Relaxed structures: P63mc ZnO(11-20) on I-4 Cu2ZnSnS4(100)

2 cells of ZnO(11-20) on 1 of Cu2ZnSnS4(100), with [1-100] along [010]; the film is strained by +3.5% and −3.6% in the plane and +0.4% along its normal. The learned potential PET-MAD placed the film on the substrate, for up to three pairs of terminations. DFT then relaxed up to 6 Å on each side of the interface, with the rest of the substrate held and the rest of the film rigid, and the same atoms of each slab alone.

The interface (18 Cu, 56 O, 36 S, 9 Sn and 65 Zn atoms), relaxed in r2SCAN+rVV10:
184
Lattice="5.3958 0 0 0 10.7689 0 0 0 60.48" pbc="T T F"
S 1.843 4.797 7.157
S 3.369 6.274 7.261
Sn 2.123 8.341 8.371
Zn 5.387 5.524 8.547
Cu 2.264 3.329 8.746
Cu 0.347 10.395 9.136
S 1.499 1.409 9.679
S 4.068 4.079 9.832
S 4.008 9.297 9.844
S 1.252 6.74 10.055
Cu 2.706 5.37 11.15
Zn 2.773 10.751 11.143
Sn 0.036 2.68 11.234
Cu 5.345 8.118 11.297
S 4.066 6.667 12.502
S 1.294 9.521 12.512
S 4.011 1.289 12.628
S 1.458 4.083 12.61
Cu 0 0 13.907
Cu 2.698 2.692 13.907
Zn 0 5.385 13.907
Sn 2.698 8.077 13.907
S 1.393 1.3 15.178
S 3.968 4.085 15.212
S 1.305 6.684 15.335
S 4.125 9.469 15.3
Zn 2.698 0 16.605
Sn 0 2.692 16.605
Cu 2.698 5.385 16.605
Cu 0 8.077 16.605
S 4.091 6.684 17.875
S 1.27 9.469 17.91
S 4.003 1.3 18.032
S 1.428 4.085 17.998
Cu 0 0 19.303
Cu 2.698 2.692 19.303
Zn 0 5.385 19.303
Sn 2.698 8.077 19.303
S 1.393 1.3 20.573
S 3.968 4.085 20.608
S 1.305 6.684 20.73
S 4.125 9.469 20.696
Zn 2.698 0 22.001
Sn 0 2.692 22.001
Cu 2.698 5.385 22.001
Cu 0 8.077 22.001
S 4.091 6.684 23.271
S 1.27 9.469 23.306
S 4.003 1.3 23.428
S 1.428 4.085 23.394
Cu 0 0 24.699
Cu 2.698 2.692 24.699
Zn 0 5.385 24.699
Sn 2.698 8.077 24.699
S 1.38 1.334 25.972
S 3.995 4.058 26.009
S 1.311 6.699 26.13
S 4.098 9.526 26.074
Cu 0.116 8.244 27.322
Zn 2.715 0.089 27.396
Cu 2.735 5.39 27.361
Sn 0.001 2.688 27.478
S 4.144 6.816 28.494
S 1.214 9.679 28.726
S 1.557 4.031 28.778
S 3.998 1.287 28.975
Sn 2.82 8.309 29.849
Zn 0.097 5.5 29.851
Cu 2.622 2.695 30.273
Cu 5.282 0.27 30.445
S 4.222 4.115 31.052
S 1.377 6.942 31.219
O 3.671 9.329 31.31
Zn 0.006 8.635 32.139
Zn 2.551 0.123 32.208
O 2.273 2.04 32.17
O 0.631 10.451 32.156
Zn 0.496 2.937 32.276
Zn 2.746 5.305 32.322
O 1.174 4.554 33.028
Zn 5.186 0.373 33.847
Zn 3.142 3.026 33.766
O 4.984 2.277 33.914
O 5.134 7.727 33.857
Zn 5.374 5.705 33.952
O 3.326 10.392 33.953
O 3.573 5.047 34.074
Zn 3.438 8.526 34.247
Zn 2.417 0.453 35.522
O 2.368 2.395 35.485
Zn 0.514 3.123 35.453
Zn 2.501 5.66 35.547
Zn 0.62 8.454 35.53
O 0.605 10.416 35.492
O 2.411 7.686 35.57
O 0.666 5.072 35.704
Zn 5.128 0.398 37.122
O 5.114 2.36 37.128
Zn 3.269 3.065 37.12
O 5.106 7.787 37.13
O 3.275 10.456 37.131
O 3.31 5.035 37.218
Zn 5.102 5.801 37.19
Zn 3.277 8.491 37.197
Zn 2.401 0.383 38.77
O 2.413 2.366 38.768
Zn 0.574 3.075 38.769
O 0.566 5.059 38.77
Zn 2.401 5.768 38.77
O 2.413 7.75 38.768
Zn 0.574 8.46 38.769
O 0.566 10.443 38.77
Zn 5.099 0.383 40.393
O 5.111 2.366 40.392
Zn 3.272 3.075 40.392
O 3.264 5.059 40.393
Zn 5.099 5.768 40.393
O 5.111 7.75 40.392
Zn 3.272 8.46 40.392
O 3.264 10.443 40.393
Zn 2.401 0.383 42.016
O 2.413 2.366 42.015
Zn 0.574 3.075 42.016
O 0.566 5.059 42.016
Zn 2.401 5.768 42.016
O 2.413 7.75 42.015
Zn 0.574 8.46 42.016
O 0.566 10.443 42.016
Zn 5.099 0.383 43.639
O 5.111 2.366 43.638
Zn 3.272 3.075 43.639
O 3.264 5.059 43.639
Zn 5.099 5.768 43.639
O 5.111 7.75 43.638
Zn 3.272 8.46 43.639
O 3.264 10.443 43.639
Zn 2.401 0.383 45.262
O 2.413 2.366 45.261
Zn 0.574 3.075 45.262
O 0.566 5.059 45.262
Zn 2.401 5.768 45.262
O 2.413 7.75 45.261
Zn 0.574 8.46 45.262
O 0.566 10.443 45.262
Zn 5.099 0.383 46.886
O 5.111 2.366 46.884
Zn 3.272 3.075 46.885
O 3.264 5.059 46.885
Zn 5.099 5.768 46.886
O 5.111 7.75 46.884
Zn 3.272 8.46 46.885
O 3.264 10.443 46.885
Zn 2.401 0.383 48.509
O 2.413 2.366 48.507
Zn 0.574 3.075 48.508
O 0.566 5.059 48.508
Zn 2.401 5.768 48.509
O 2.413 7.75 48.507
Zn 0.574 8.46 48.508
O 0.566 10.443 48.508
Zn 5.081 0.397 50.104
O 5.127 2.373 50.137
Zn 3.292 3.089 50.103
O 3.245 5.066 50.138
Zn 5.081 5.781 50.104
O 5.127 7.757 50.137
Zn 3.292 8.474 50.103
O 3.245 10.45 50.138
O 2.443 2.36 51.741
O 0.534 5.053 51.743
O 2.443 7.744 51.741
O 0.534 10.437 51.743
Zn 2.349 0.388 51.787
Zn 0.627 3.08 51.787
Zn 2.349 5.773 51.787
Zn 0.627 8.464 51.787
Zn 4.865 0.548 53.125
Zn 3.508 3.241 53.121
Zn 4.865 5.932 53.125
Zn 3.508 8.625 53.121
O 5.144 2.362 53.361
O 3.228 5.054 53.36
O 5.144 7.746 53.361
O 3.228 10.439 53.36

The strained slab of P63mc ZnO(11-20) alone (56 O and 56 Zn atoms), relaxed in r2SCAN+rVV10:
112
Lattice="5.3958 0 0 0 10.7689 0 0 0 34.56" pbc="T T F"
O 2.581 2.535 6.75
O 2.582 7.921 6.749
O 0.665 5.227 6.75
O 0.665 10.612 6.75
Zn 2.301 0.719 6.987
Zn 0.944 3.411 6.988
Zn 2.302 6.105 6.987
Zn 0.945 8.797 6.989
Zn 5.182 0.559 8.325
Zn 3.458 3.252 8.324
Zn 5.182 5.944 8.325
Zn 3.459 8.637 8.324
O 5.276 2.534 8.37
O 3.365 5.226 8.369
O 5.277 7.919 8.369
O 3.364 10.611 8.369
Zn 2.515 0.566 10.008
O 2.565 2.545 9.974
Zn 0.729 3.258 10.008
O 0.68 5.237 9.974
Zn 2.516 5.95 10.009
O 2.566 7.929 9.974
Zn 0.73 8.643 10.008
O 0.68 10.621 9.975
Zn 5.229 0.556 11.601
O 5.246 2.535 11.606
Zn 3.41 3.248 11.6
O 3.395 5.228 11.606
Zn 5.23 5.94 11.601
O 5.247 7.92 11.606
Zn 3.411 8.633 11.6
O 3.394 10.612 11.606
Zn 2.535 0.557 13.22
O 2.547 2.539 13.219
Zn 0.707 3.249 13.219
O 0.7 5.232 13.22
Zn 2.535 5.941 13.22
O 2.547 7.924 13.219
Zn 0.707 8.634 13.219
O 0.7 10.617 13.22
Zn 5.233 0.557 14.843
O 5.245 2.539 14.842
Zn 3.405 3.249 14.843
O 3.398 5.232 14.843
Zn 5.233 5.941 14.843
O 5.245 7.924 14.842
Zn 3.405 8.634 14.843
O 3.398 10.617 14.843
Zn 2.535 0.557 16.466
O 2.547 2.539 16.465
Zn 0.707 3.249 16.466
O 0.7 5.232 16.466
Zn 2.535 5.941 16.466
O 2.547 7.924 16.465
Zn 0.707 8.634 16.466
O 0.7 10.617 16.466
Zn 5.233 0.557 18.09
O 5.245 2.539 18.088
Zn 3.405 3.249 18.089
O 3.398 5.232 18.089
Zn 5.233 5.941 18.09
O 5.245 7.924 18.088
Zn 3.405 8.634 18.089
O 3.398 10.617 18.089
Zn 2.535 0.557 19.713
O 2.547 2.539 19.711
Zn 0.707 3.249 19.712
O 0.7 5.232 19.712
Zn 2.535 5.941 19.713
O 2.547 7.924 19.711
Zn 0.707 8.634 19.712
O 0.7 10.617 19.712
Zn 5.233 0.557 21.336
O 5.245 2.539 21.334
Zn 3.405 3.249 21.335
O 3.398 5.232 21.336
Zn 5.233 5.941 21.336
O 5.245 7.924 21.334
Zn 3.405 8.634 21.335
O 3.398 10.617 21.336
Zn 2.535 0.557 22.959
O 2.547 2.539 22.957
Zn 0.707 3.249 22.958
O 0.7 5.232 22.959
Zn 2.535 5.941 22.959
O 2.547 7.924 22.957
Zn 0.707 8.634 22.958
O 0.7 10.617 22.959
Zn 5.214 0.57 24.554
O 5.261 2.547 24.587
Zn 3.426 3.263 24.553
O 3.379 5.24 24.588
Zn 5.214 5.955 24.554
O 5.261 7.931 24.587
Zn 3.426 8.648 24.553
O 3.379 10.624 24.588
Zn 2.483 0.562 26.237
O 2.577 2.534 26.191
Zn 0.76 3.254 26.237
O 0.667 5.227 26.193
Zn 2.483 5.947 26.237
O 2.577 7.918 26.191
Zn 0.76 8.638 26.237
O 0.667 10.611 26.193
Zn 4.999 0.722 27.575
Zn 3.641 3.414 27.571
Zn 4.999 6.106 27.575
Zn 3.641 8.799 27.571
O 5.277 2.536 27.811
O 3.361 5.228 27.81
O 5.277 7.92 27.811
O 3.361 10.612 27.81

The interface (18 Cu, 56 O, 36 S, 9 Sn and 65 Zn atoms), relaxed in r2SCAN+rVV10:
184
Lattice="5.3958 0 0 0 10.7689 0 0 0 60.48" pbc="T T F"
S 1.429 9.623 6.502
S 3.938 6.584 6.566
Sn 2.661 8.156 7.815
Cu 0.255 10.191 8.208
Zn 5.148 5.97 8.266
Cu 2.686 2.675 9.034
S 1.24 1.166 9.36
S 4.138 4.163 9.412
S 1.423 6.748 9.51
S 4.058 9.38 9.49
Cu 2.729 5.372 10.787
Cu 0.019 8.05 10.771
Zn 2.709 10.719 10.784
Sn 0.029 2.676 10.875
S 4.102 6.687 12.086
S 1.262 9.462 12.124
S 3.975 1.28 12.249
S 1.463 4.11 12.221
Cu 0 0 13.513
Cu 2.698 2.692 13.513
Zn 0 5.385 13.513
Sn 2.698 8.077 13.513
S 1.393 1.3 14.783
S 3.968 4.085 14.818
S 1.305 6.684 14.94
S 4.125 9.469 14.906
Zn 2.698 0 16.211
Sn 0 2.692 16.211
Cu 2.698 5.385 16.211
Cu 0 8.077 16.211
S 4.091 6.684 17.481
S 1.27 9.469 17.516
S 4.003 1.3 17.638
S 1.428 4.085 17.603
Cu 0 0 18.909
Cu 2.698 2.692 18.909
Zn 0 5.385 18.909
Sn 2.698 8.077 18.909
S 1.393 1.3 20.179
S 3.968 4.085 20.214
S 1.305 6.684 20.336
S 4.125 9.469 20.301
Zn 2.698 0 21.606
Sn 0 2.692 21.606
Cu 2.698 5.385 21.606
Cu 0 8.077 21.606
S 4.091 6.684 22.877
S 1.27 9.469 22.912
S 4.003 1.3 23.034
S 1.428 4.085 22.999
Cu 0 0 24.304
Cu 2.698 2.692 24.304
Zn 0 5.385 24.304
Sn 2.698 8.077 24.304
S 1.438 1.255 25.577
S 3.923 4.117 25.603
S 1.315 6.676 25.738
S 4.132 9.468 25.702
Sn 5.356 2.652 26.901
Cu 5.395 8.06 27.006
Cu 2.693 5.38 27.082
Zn 2.7 10.713 27.077
S 4.029 6.799 28.315
S 1.224 4.131 28.36
S 1.326 9.356 28.358
S 4.154 1.198 28.477
Cu 2.694 2.691 28.853
Zn 0.17 5.875 29.621
Cu 5.185 10.236 29.628
Sn 2.725 8.159 30.032
S 1.918 6.106 30.946
S 3.789 9.874 31.247
O 4.586 6.521 32.849
O 4.75 1.091 32.92
O 1.124 3.839 32.91
Zn 4.783 8.405 32.926
O 1.188 9.105 32.853
Zn 0.993 0.167 33.132
Zn 0.921 5.735 33.07
Zn 4.921 2.924 33.181
Zn 3.778 5.789 34.446
Zn 3.818 0.359 34.489
O 2.003 1.101 34.499
Zn 2.023 3.092 34.459
O 3.84 3.8 34.523
Zn 2.037 8.436 34.47
O 3.865 9.165 34.521
O 1.946 6.474 34.552
Zn 1.131 0.379 36.143
O 4.69 1.093 36.123
O 1.147 3.763 36.126
O 4.663 6.46 36.112
Zn 4.725 8.434 36.127
O 1.159 9.174 36.109
Zn 4.701 3.071 36.158
Zn 1.099 5.739 36.161
Zn 3.836 0.361 37.739
O 2.002 1.083 37.75
Zn 2.004 3.058 37.744
Zn 3.817 5.765 37.739
Zn 2.006 8.454 37.732
O 3.847 9.157 37.741
O 3.832 3.786 37.756
O 1.983 6.477 37.753
Zn 1.13 0.37 39.362
O 4.69 1.079 39.362
Zn 4.698 3.062 39.361
O 1.142 3.772 39.36
Zn 1.13 5.754 39.362
O 4.69 6.463 39.362
Zn 4.698 8.446 39.361
O 1.142 9.156 39.36
Zn 3.828 0.37 40.985
O 1.992 1.079 40.985
Zn 2 3.062 40.984
O 3.839 3.772 40.983
Zn 3.828 5.754 40.985
O 1.992 6.463 40.985
Zn 2 8.446 40.984
O 3.839 9.156 40.983
Zn 1.13 0.37 42.608
O 4.69 1.079 42.608
Zn 4.698 3.062 42.607
O 1.142 3.772 42.606
Zn 1.13 5.754 42.608
O 4.69 6.463 42.608
Zn 4.698 8.446 42.607
O 1.142 9.156 42.606
Zn 3.828 0.37 44.231
O 1.992 1.079 44.231
Zn 2 3.062 44.23
O 3.839 3.772 44.23
Zn 3.828 5.754 44.231
O 1.992 6.463 44.231
Zn 2 8.446 44.23
O 3.839 9.156 44.23
Zn 1.13 0.37 45.854
O 4.69 1.079 45.854
Zn 4.698 3.062 45.854
O 1.142 3.772 45.853
Zn 1.13 5.754 45.854
O 4.69 6.463 45.854
Zn 4.698 8.446 45.854
O 1.142 9.156 45.853
Zn 3.828 0.37 47.477
O 1.992 1.079 47.477
Zn 2 3.062 47.477
O 3.839 3.772 47.476
Zn 3.828 5.754 47.477
O 1.992 6.463 47.477
Zn 2 8.446 47.477
O 3.839 9.156 47.476
Zn 1.13 0.37 49.101
O 4.69 1.079 49.1
Zn 4.698 3.062 49.1
O 1.142 3.772 49.099
Zn 1.13 5.754 49.101
O 4.69 6.463 49.1
Zn 4.698 8.446 49.1
O 1.142 9.156 49.099
Zn 3.809 0.356 50.696
O 1.974 1.071 50.73
Zn 2.021 3.048 50.695
O 3.856 3.765 50.728
Zn 3.809 5.741 50.696
O 1.974 6.456 50.73
Zn 2.021 8.432 50.695
O 3.856 9.149 50.728
O 4.658 1.084 52.335
O 1.171 3.777 52.333
O 4.658 6.469 52.335
O 1.171 9.162 52.333
Zn 1.078 0.364 52.379
Zn 4.751 3.058 52.379
Zn 1.078 5.749 52.379
Zn 4.751 8.442 52.379
Zn 3.593 0.205 53.716
Zn 2.236 2.897 53.713
Zn 3.593 5.589 53.716
Zn 2.236 8.281 53.713
O 1.956 1.083 53.952
O 3.872 3.775 53.953
O 1.956 6.468 53.952
O 3.872 9.16 53.953
